Relaxed structures from a DFT study of one Ag atom on free-standing monolayer 1H-MoS2 with Re in place of one Mo

They can include metastable forms and reference structures, such as a clean host or a free molecule. Learned potentials proposed many of the starting structures, and made any amorphous part.

A slab (AgMo26ReS54), relaxed in r2SCAN+rVV10:
82
Lattice="14.2758 8.2421 0 -14.2758 8.2421 0 0 0 17" pbc="T T F"
S -3.185 1.841 5.923
S 3.182 1.84 5.923
S -7.941 4.583 5.934
S -4.763 4.583 5.93
S -1.586 4.567 5.936
S 1.584 4.566 5.936
S 4.761 4.582 5.93
S 7.938 4.583 5.934
S -9.52 7.331 5.931
S -6.344 7.328 5.929
S -3.172 7.322 5.931
S -0.001 7.318 5.934
S 3.169 7.322 5.931
S 6.342 7.328 5.929
S 9.518 7.331 5.931
S -7.922 10.076 5.931
S -4.75 10.077 5.934
S -1.583 10.069 5.936
S 1.581 10.069 5.936
S 4.748 10.076 5.934
S 7.92 10.076 5.931
S -3.163 12.826 5.941
S -0.001 12.819 5.939
S 3.161 12.825 5.941
S -0.001 1.792 5.97
S -1.568 15.575 5.959
S 1.566 15.574 5.958
Mo -1.614 2.741 7.492
Mo 1.611 2.74 7.493
Mo 4.765 2.75 7.485
Mo -9.526 5.499 7.493
Mo -6.349 5.499 7.485
Mo -3.172 5.492 7.487
Mo -0.001 5.486 7.49
Mo 3.17 5.492 7.487
Mo 6.347 5.498 7.485
Mo 9.524 5.499 7.493
Mo -7.929 8.241 7.485
Mo -4.757 8.241 7.487
Mo -1.587 8.232 7.489
Mo 1.585 8.232 7.489
Mo 4.755 8.241 7.487
Mo 7.927 8.241 7.485
Mo -11.093 8.267 7.475
Mo 11.09 8.268 7.475
Mo -6.339 10.992 7.487
Mo -3.166 10.99 7.493
Mo -0.001 10.987 7.49
Mo 3.164 10.99 7.493
Mo 6.336 10.992 7.486
Mo 9.508 10.992 7.485
Mo -1.577 13.728 7.506
Mo 1.576 13.728 7.506
Re 0.001 16.45 7.517
S -0.002 1.81 9.038
S -7.934 4.581 9.041
S -4.764 4.583 9.04
S -1.59 4.571 9.044
S 1.587 4.57 9.044
S 4.762 4.583 9.041
S 7.932 4.581 9.041
S -9.52 7.335 9.042
S -6.345 7.328 9.042
S -3.174 7.321 9.043
S -0.001 7.318 9.044
S 3.172 7.321 9.043
S 6.343 7.327 9.042
S 9.518 7.335 9.042
S -7.923 10.074 9.04
S -4.755 10.073 9.043
S -1.588 10.063 9.049
S 1.586 10.063 9.049
S 4.753 10.073 9.043
S 7.92 10.074 9.039
S -11.083 10.08 9.052
S 11.08 10.08 9.052
S -3.174 12.821 9.057
S -0.001 12.816 9.076
S 3.173 12.82 9.057
S -1.568 15.569 9.066
S 1.566 15.568 9.066
Ag -0.004 14.754 11.077

A slab (AgMo26ReS54), relaxed in r2SCAN+rVV10:
82
Lattice="14.2758 8.2421 0 -14.2758 8.2421 0 0 0 17" pbc="T T F"
S -4.764 4.572 5.944
S -1.589 4.56 5.945
S 1.587 4.561 5.945
S 4.761 4.572 5.944
S -9.524 7.322 5.945
S -6.348 7.319 5.943
S -3.174 7.313 5.943
S -0.001 7.309 5.945
S 3.172 7.313 5.943
S 6.346 7.319 5.943
S 9.522 7.322 5.945
S -11.092 10.071 5.936
S -7.927 10.066 5.944
S -4.756 10.064 5.943
S -1.588 10.058 5.944
S 1.586 10.058 5.944
S 4.754 10.064 5.943
S 7.925 10.066 5.944
S 11.09 10.071 5.936
S -6.34 12.814 5.944
S -3.166 12.813 5.944
S -0.001 12.797 5.936
S 3.163 12.813 5.944
S 6.338 12.814 5.944
S -0.001 1.8 5.964
S -1.569 15.569 5.963
S 1.566 15.569 5.963
Mo -1.615 2.731 7.497
Mo 1.613 2.731 7.497
Mo -6.35 5.489 7.498
Mo -3.172 5.483 7.5
Mo -0.001 5.477 7.503
Mo 3.17 5.483 7.5
Mo 6.348 5.489 7.499
Mo -7.934 8.232 7.499
Mo -4.76 8.232 7.499
Mo -1.589 8.226 7.499
Mo 1.586 8.226 7.499
Mo 4.757 8.232 7.499
Mo 7.932 8.231 7.499
Mo -11.096 8.259 7.496
Mo 11.094 8.259 7.496
Mo -9.514 10.982 7.5
Mo -6.34 10.981 7.498
Mo -3.173 10.982 7.499
Mo -0.001 10.974 7.5
Mo 3.171 10.982 7.499
Mo 6.338 10.981 7.498
Mo 9.512 10.982 7.5
Mo -4.753 13.73 7.502
Mo -1.568 13.706 7.496
Mo 1.566 13.706 7.496
Mo 4.751 13.73 7.502
Re -0.001 16.473 7.502
S -0.001 1.796 9.064
S -4.765 4.575 9.054
S -1.587 4.561 9.056
S 1.585 4.561 9.056
S 4.763 4.575 9.055
S -9.525 7.32 9.055
S -6.348 7.319 9.055
S -3.175 7.314 9.055
S -0.001 7.313 9.054
S 3.172 7.314 9.055
S 6.346 7.319 9.055
S 9.522 7.32 9.055
S -11.084 10.075 9.068
S -7.924 10.065 9.054
S -4.757 10.064 9.055
S -1.59 10.056 9.054
S 1.588 10.056 9.054
S 4.755 10.064 9.055
S 7.922 10.065 9.054
S 11.082 10.075 9.068
S -6.343 12.813 9.053
S -3.167 12.815 9.055
S -0.001 12.788 9.067
S 3.165 12.815 9.055
S 6.341 12.813 9.053
S -1.566 15.57 9.063
S 1.564 15.57 9.063
Ag -0.001 16.464 11.064

A slab (Mo26ReS54, net moment 1 μB), relaxed in r2SCAN+rVV10:
81
Lattice="14.2758 8.2421 0 -14.2758 8.2421 0 0 0 17" pbc="T T F"
S -3.181 1.836 6.94
S 3.179 1.836 6.941
S -7.936 4.582 6.946
S -4.763 4.583 6.945
S -1.589 4.575 6.944
S 1.587 4.575 6.944
S 4.761 4.582 6.946
S 7.934 4.581 6.947
S -9.521 7.33 6.945
S -6.348 7.328 6.945
S -3.174 7.325 6.944
S -0.001 7.322 6.945
S 3.172 7.325 6.944
S 6.345 7.327 6.945
S 9.519 7.33 6.944
S -7.928 10.075 6.946
S -4.758 10.075 6.945
S -1.589 10.069 6.945
S 1.587 10.069 6.944
S 4.756 10.075 6.944
S 7.925 10.075 6.945
S -3.169 12.822 6.944
S -0.001 12.812 6.94
S 3.167 12.822 6.944
S -0.001 1.814 6.965
S -12.706 7.335 6.965
S 12.704 7.335 6.966
Re -0.001 0 8.501
Mo -1.602 2.748 8.5
Mo 1.599 2.748 8.5
Mo 4.761 2.75 8.501
Mo -4.764 2.75 8.5
Mo -9.524 5.498 8.5
Mo -6.349 5.497 8.5
Mo -3.173 5.495 8.499
Mo -0.001 5.488 8.499
Mo 3.171 5.495 8.499
Mo 6.347 5.497 8.5
Mo 9.522 5.498 8.5
Mo -7.933 8.242 8.5
Mo -4.76 8.243 8.5
Mo -1.588 8.239 8.499
Mo 1.585 8.239 8.499
Mo 4.758 8.242 8.499
Mo 7.931 8.242 8.5
Mo -11.097 8.254 8.501
Mo 11.095 8.255 8.501
Mo -6.343 10.991 8.5
Mo -3.174 10.991 8.5
Mo -0.001 10.985 8.499
Mo 3.171 10.99 8.499
Mo 6.34 10.991 8.499
Mo -1.58 13.724 8.5
Mo 1.578 13.724 8.5
S -0.002 1.815 10.036
S 12.703 7.334 10.036
S 1.57 15.576 10.036
S -3.181 1.837 10.06
S 3.178 1.836 10.06
S -7.936 4.581 10.053
S -4.763 4.583 10.054
S -1.589 4.577 10.055
S 1.587 4.577 10.055
S 4.761 4.583 10.055
S 7.934 4.581 10.054
S -9.52 7.33 10.056
S -6.347 7.327 10.055
S -3.173 7.325 10.054
S -0.001 7.322 10.052
S 3.171 7.325 10.054
S 6.345 7.328 10.055
S 9.518 7.33 10.056
S -7.927 10.075 10.055
S -4.758 10.075 10.055
S -1.589 10.069 10.054
S 1.587 10.069 10.053
S 4.756 10.075 10.054
S 7.924 10.075 10.054
S -3.169 12.821 10.055
S -0.001 12.811 10.06
S 3.167 12.821 10.055
